Relaxed structures: TaNb2WSe8

In TaNb2WSe8, every Se atom was replaced by S or Te. Each began in the structure of TaNb2WSe8, and the atoms and the lattice relaxed within its symmetry.

TaNb2WSe8 (Imm2), relaxed in rev-vdW-DF2 (VASP):
{"group": "Imm2", "cell": {"a": 3.416, "b": 25.225, "c": 5.924}, "sites": [["Nb", "4d", 0, 0.2499, 0.0032], ["Se", "4d", 0, 0.0649, 0.3398], ["Se", "4d", 0, 0.183, 0.6698], ["Se", "4d", 0, 0.3172, 0.6704], ["Se", "4d", 0, 0.4329, 0.3341], ["Ta", "2a", 0, 0, 0.9963], ["W", "2b", 0, 0.5, 0.01]]}

TaNb2WS8 (Imm2), relaxed in r2SCAN+rVV10 (VASP):
{"group": "Imm2", "cell": {"a": 3.295, "b": 24.161, "c": 5.721}, "sites": [["Nb", "4d", 0, 0.2499, 0.9967], ["S", "4d", 0, 0.0628, 0.6585], ["S", "4d", 0, 0.1853, 0.3305], ["S", "4d", 0, 0.3148, 0.3301], ["S", "4d", 0, 0.4358, 0.6668], ["Ta", "2a", 0, 0, 0.0012], ["W", "2b", 0, 0.5, 0.9926]]}

TaNb2WS8 (Imm2), relaxed in rev-vdW-DF2 (VASP):
{"group": "Imm2", "cell": {"a": 3.285, "b": 23.847, "c": 5.704}, "sites": [["Nb", "4d", 0, 0.2499, 0.0028], ["S", "4d", 0, 0.0643, 0.3417], ["S", "4d", 0, 0.1839, 0.6692], ["S", "4d", 0, 0.3162, 0.6698], ["S", "4d", 0, 0.4344, 0.3334], ["Ta", "2a", 0, 0, 0.0002], ["W", "2b", 0, 0.5, 0.007]]}

TaNb2WTe8 (Imm2), relaxed in rev-vdW-DF2 (VASP):
{"group": "Imm2", "cell": {"a": 3.653, "b": 27.071, "c": 6.326}, "sites": [["Nb", "4d", 0, 0.2498, 0.9964], ["Ta", "2a", 0, 0, 0.0118], ["Te", "4d", 0, 0.0642, 0.6612], ["Te", "4d", 0, 0.1823, 0.3305], ["Te", "4d", 0, 0.3181, 0.3289], ["Te", "4d", 0, 0.4312, 0.6655], ["W", "2b", 0, 0.5, 0.9822]]}

TaNb2WS8 (Imm2), held on the lattice of TaNb2WSe8, relaxed in r2SCAN+rVV10 (VASP):
{"group": "Imm2", "cell": {"a": 3.427, "b": 25.57, "c": 5.941}, "sites": [["Nb", "4d", 0, 0.25, 0.0038], ["S", "4d", 0, 0.058, 0.3419], ["S", "4d", 0, 0.1901, 0.6701], ["S", "4d", 0, 0.3099, 0.6702], ["S", "4d", 0, 0.4408, 0.332], ["Ta", "2a", 0, 0, 0.9983], ["W", "2b", 0, 0.5, 0.0067]]}

TaNb2WS8 (Imm2), held on the lattice of TaNb2WSe8, relaxed in rev-vdW-DF2 (VASP):
{"group": "Imm2", "cell": {"a": 3.416, "b": 25.224, "c": 5.924}, "sites": [["Nb", "4d", 0, 0.25, 0.0038], ["S", "4d", 0, 0.0594, 0.3419], ["S", "4d", 0, 0.1888, 0.67], ["S", "4d", 0, 0.3112, 0.6703], ["S", "4d", 0, 0.4395, 0.3319], ["Ta", "2a", 0, 0, 0.9992], ["W", "2b", 0, 0.5, 0.0062]]}
